Relaxed structures from a DFT study of a free-standing (101) film of 8 cation layers cut from polar orthorhombic (Pca21) HfO2; polar axis c, with 3 H2O taken up on each face per 36 Å² cell

They can include metastable forms, forms that only their symmetry keeps from distorting, and reference structures, such as a clean host or a free molecule. Many lattices were held, and may come from another functional. Learned potentials proposed many of the starting structures, and made any amorphous part.

A film (12 H, 16 Hf and 38 O atoms), relaxed in r2SCAN+rVV10:
66
Lattice="5.0147 0 0 0 7.2581 0 0 0 31.9" pbc="T T F"
H 1.542 0.048 6.992
H 1.241 3.808 7.162
H 2.018 5.887 7.586
O 2.141 6.907 7.632
O 1.693 4.35 7.813
H 4.035 0.284 8.138
O 4.845 0.797 8.295
H 4.586 1.746 8.566
H 3.811 3.56 8.742
O 4.484 3.092 9.258
O 2.166 2.063 9.707
Hf 1.411 0.123 9.799
O 2.584 5.681 9.764
Hf 1.254 4.086 9.853
O 0.124 5.811 10.103
O 0.239 0.999 11.268
Hf 3.599 2.14 11.289
O 2.652 0.193 11.497
O 2.458 3.908 11.49
Hf 3.694 5.577 11.558
O 4.954 3.798 11.794
O 2.718 2.073 13.145
O 4.734 6.381 13.137
Hf 1.328 0.329 13.192
O 2.349 5.581 13.308
Hf 1.354 3.7 13.421
O 0.285 1.974 13.909
O 2.332 0.236 14.967
O 0.281 4.51 14.957
Hf 3.671 5.712 15.002
O 2.658 3.677 15.116
Hf 3.694 1.838 15.241
O 4.734 0.075 15.75
O 4.717 2.649 16.809
Hf 1.345 3.834 16.846
O 2.656 5.598 16.764
O 2.349 1.81 16.947
Hf 1.33 7.215 17.074
O 0.278 5.452 17.604
O 2.359 3.72 18.618
O 0.309 0.766 18.655
Hf 3.676 1.947 18.655
O 2.681 7.178 18.75
Hf 3.706 5.338 18.95
O 4.742 3.556 19.457
O 2.642 1.808 20.404
Hf 1.336 0.052 20.48
O 4.661 6.159 20.532
O 2.251 5.333 20.556
Hf 1.37 3.433 20.753
O 0.298 1.699 21.357
O 2.411 7.232 22.214
O 2.869 3.456 22.259
O 0.401 4.447 22.349
Hf 3.532 5.437 22.382
Hf 3.628 1.587 22.575
H 0.484 3.903 23.161
O 4.679 7.07 23.241
H 0.627 7.043 23.327
O 0.088 2.443 24.063
H 1.1 2.104 24.235
O 2.442 1.673 24.346
O 3.044 5.186 24.3
H 2.405 0.816 24.784
H 4.664 2.682 24.888
H 3.454 5.805 24.908

A film (12 H, 16 Hf and 38 O atoms), relaxed in r2SCAN+rVV10:
66
Lattice="5.0147 0 0 0 7.2581 0 0 0 32.4" pbc="T T F"
H 2.159 4.59 6.982
H 4.848 5.089 7.081
O 4.109 5.728 7.054
H 4.57 6.592 7.157
H 0.772 1.359 7.311
O 1.467 4.163 7.501
O 0.448 0.679 7.911
H 3.254 5.898 8.476
H 4.272 2.688 8.568
O 2.65 5.977 9.266
O 4.505 3.199 9.353
Hf 1.334 4.144 9.487
Hf 1.288 0.318 9.717
O 2.167 2.171 9.667
O 0.231 5.811 10.063
O 0.098 0.984 11.206
Hf 3.578 2.335 11.199
O 2.441 4.232 11.186
O 2.585 0.203 11.424
Hf 3.782 5.743 11.49
O 4.84 3.867 11.89
O 2.481 2.299 12.871
Hf 1.359 0.445 13.133
O 4.847 6.327 13.125
O 2.407 5.595 13.314
Hf 1.252 3.862 13.361
O 0.203 1.993 13.864
O 2.584 0.445 14.713
O 0.188 4.426 15.035
Hf 3.671 5.802 14.963
O 2.632 3.637 15.148
Hf 3.826 1.946 15.329
O 4.848 0.062 15.77
O 2.43 5.793 16.545
Hf 1.393 3.906 16.835
O 4.895 2.506 16.99
O 2.438 1.7 17.065
Hf 1.216 0.022 17.255
O 0.218 5.388 17.715
O 2.636 3.882 18.425
Hf 3.665 2.002 18.759
O 0.119 0.557 18.92
O 2.57 6.99 18.956
Hf 3.839 5.362 19.178
O 4.798 3.471 19.712
O 2.359 1.906 20.283
Hf 1.355 0.004 20.668
O 2.317 5.138 20.847
O 4.79 5.947 20.881
Hf 1.253 3.368 21.136
O 0.258 1.545 21.672
O 2.631 0.017 22.236
O 2.816 3.224 22.645
Hf 3.501 5.331 22.6
O 0.262 4.186 22.812
Hf 3.81 1.471 23.036
H 0.308 3.609 23.616
O 4.698 6.8 23.574
H 0.584 6.548 23.829
O 2.386 5.57 24.312
O 0.059 2.215 24.542
H 1.557 1.421 24.736
H 1.956 4.795 24.682
H 2.379 0.042 24.839
O 2.472 1.028 24.812
H 4.679 2.243 25.418

A film (12 H, 16 Hf and 38 O atoms), relaxed in r2SCAN+rVV10:
66
Lattice="5.0147 0 0 0 7.2581 0 0 0 32.8" pbc="T T F"
H 2.467 4.245 6.977
O 0.244 5.019 7.644
H 4.328 4.657 7.679
H 0.145 6.004 7.711
H 4.586 1.084 7.765
O 2.813 3.92 7.813
O 4.87 0.344 8.306
H 3.27 6.624 8.663
H 4.185 3.062 8.858
O 2.373 6.379 8.957
Hf 1.534 4.319 9.397
O 4.882 2.96 9.53
O 2.272 2.225 9.846
Hf 1.162 0.522 9.899
O 0.341 5.833 10.334
O 2.793 4.461 10.928
Hf 3.631 2.5 11.363
O 2.544 0.159 11.592
O 0.022 0.951 11.564
Hf 3.973 5.878 11.805
O 4.864 3.925 12.247
O 2.342 2.491 12.881
Hf 1.414 0.577 13.297
O 2.604 5.447 13.526
O 0.074 6.258 13.525
Hf 1.178 3.95 13.76
O 0.245 2.009 14.202
O 2.766 0.533 14.778
Hf 3.695 5.88 15.233
O 2.523 3.511 15.477
O 0.044 4.333 15.465
Hf 3.914 1.988 15.699
O 4.852 0.068 16.147
O 2.336 5.843 16.717
Hf 1.401 3.938 17.172
O 2.574 1.564 17.404
O 0.027 2.407 17.406
Hf 1.193 0.041 17.642
O 0.243 5.378 18.102
O 2.736 3.875 18.68
Hf 3.707 1.988 19.111
O 0.076 0.478 19.343
O 2.529 6.869 19.317
Hf 3.885 5.339 19.574
O 4.822 3.436 20.107
O 2.347 1.864 20.59
Hf 1.379 7.2 21.041
O 2.362 5.048 21.226
O 4.838 5.878 21.298
Hf 1.271 3.3 21.536
O 0.297 1.479 22.076
O 2.676 7.216 22.592
O 2.844 3.138 23.022
Hf 3.532 5.257 22.98
O 0.284 4.112 23.22
Hf 3.843 1.395 23.435
H 0.32 3.529 24.022
O 4.714 6.725 23.979
H 0.605 6.472 24.217
O 2.396 5.503 24.676
O 0.085 2.144 24.946
H 1.94 4.733 25.025
H 1.579 1.346 25.125
O 2.492 0.946 25.193
H 2.394 7.219 25.216
H 4.707 2.172 25.823
